Relaxed structures: GaAs/In0.0625Al0.0625Ga0.875As on GaAs(001)

Each layer is strained to the substrate's lattice, and an alloy is one quasirandom cell.

A superlattice of the two layers (Al2As48Ga44In2), relaxed in r2SCAN:
96
Lattice="7.9917 0 0 0 7.9917 0 0 0 34.0649" pbc="T T T"
Ga 0.018 4.015 0.72
Ga 3.979 4.015 0.722
Ga 0.018 7.971 0.72
Ga 3.978 7.971 0.721
As 5.994 3.999 2.114
As 5.994 7.988 2.113
As 1.998 4.019 2.151
As 1.998 7.968 2.151
Ga 1.998 1.998 3.535
Ga 5.994 1.998 3.527
Ga 5.994 5.994 3.535
Ga 1.998 5.994 3.574
As 3.998 1.998 4.946
As 7.99 1.998 4.946
As 4.005 5.994 4.961
As 7.983 5.994 4.961
Ga 3.999 0.003 6.364
Ga 7.989 0.003 6.364
Ga 3.999 3.993 6.364
Ga 7.989 3.993 6.364
As 1.998 0.001 7.772
As 5.994 0.002 7.776
As 1.998 3.995 7.772
As 5.994 3.994 7.776
Ga 1.998 1.998 9.184
Ga 5.994 1.998 9.184
Ga 1.998 5.994 9.185
Ga 5.994 5.994 9.185
As 3.998 1.998 10.593
As 7.989 1.998 10.593
As 3.997 5.994 10.598
As 7.991 5.994 10.598
Ga 3.999 0.004 12.006
Ga 7.989 0.004 12.006
Ga 3.999 3.993 12.005
Ga 7.988 3.993 12.006
As 1.998 0.011 13.408
As 5.994 0.003 13.426
As 1.999 3.986 13.407
As 5.992 3.994 13.424
Ga 1.998 2 14.836
Ga 5.994 2 14.845
Ga 1.998 5.993 14.791
Ga 5.994 5.993 14.834
As 0.025 5.998 16.218
As 3.971 5.994 16.218
As 0.004 1.997 16.26
As 3.991 1.998 16.259
Ga 0.021 4.017 17.646
Ga 3.973 4.015 17.65
Al 0.021 7.975 17.652
Ga 3.972 7.973 17.653
As 5.994 4.088 19.01
As 5.995 7.895 19.007
As 1.995 0 19.105
As 1.997 3.997 19.104
Ga 2 1.999 20.532
In 5.993 1.995 20.515
Ga 1.999 5.994 20.528
Ga 5.992 5.992 20.517
As 3.998 5.992 21.949
As 7.989 5.994 21.947
As 0.087 1.997 22.029
As 3.909 1.998 22.03
Ga 0.014 4.012 23.395
Ga 3.982 4.012 23.395
Ga 0.014 7.975 23.395
Ga 3.982 7.975 23.396
As 5.994 -0.001 24.797
As 1.999 4.009 24.816
As 5.993 3.997 24.796
As 1.998 7.978 24.818
Ga 1.998 1.999 26.218
Ga 5.994 1.999 26.217
Ga 1.998 5.992 26.217
Ga 5.994 5.993 26.216
As 0.001 1.996 27.641
As 3.995 1.998 27.64
As 0.014 5.997 27.619
As 3.982 5.994 27.618
Ga 0.017 4.011 29.037
Ga 3.979 4.01 29.04
Al 0.018 7.978 29.042
Ga 3.978 7.978 29.043
As 5.994 4.084 30.406
As 5.996 7.899 30.403
As 1.997 0.002 30.49
As 1.998 3.994 30.489
Ga 2 1.999 31.92
In 5.993 1.995 31.915
Ga 2 5.994 31.912
Ga 5.992 5.992 31.908
As 0.001 5.994 33.332
As 3.995 5.992 33.334
As 0.092 1.997 33.423
As 3.905 1.998 33.425
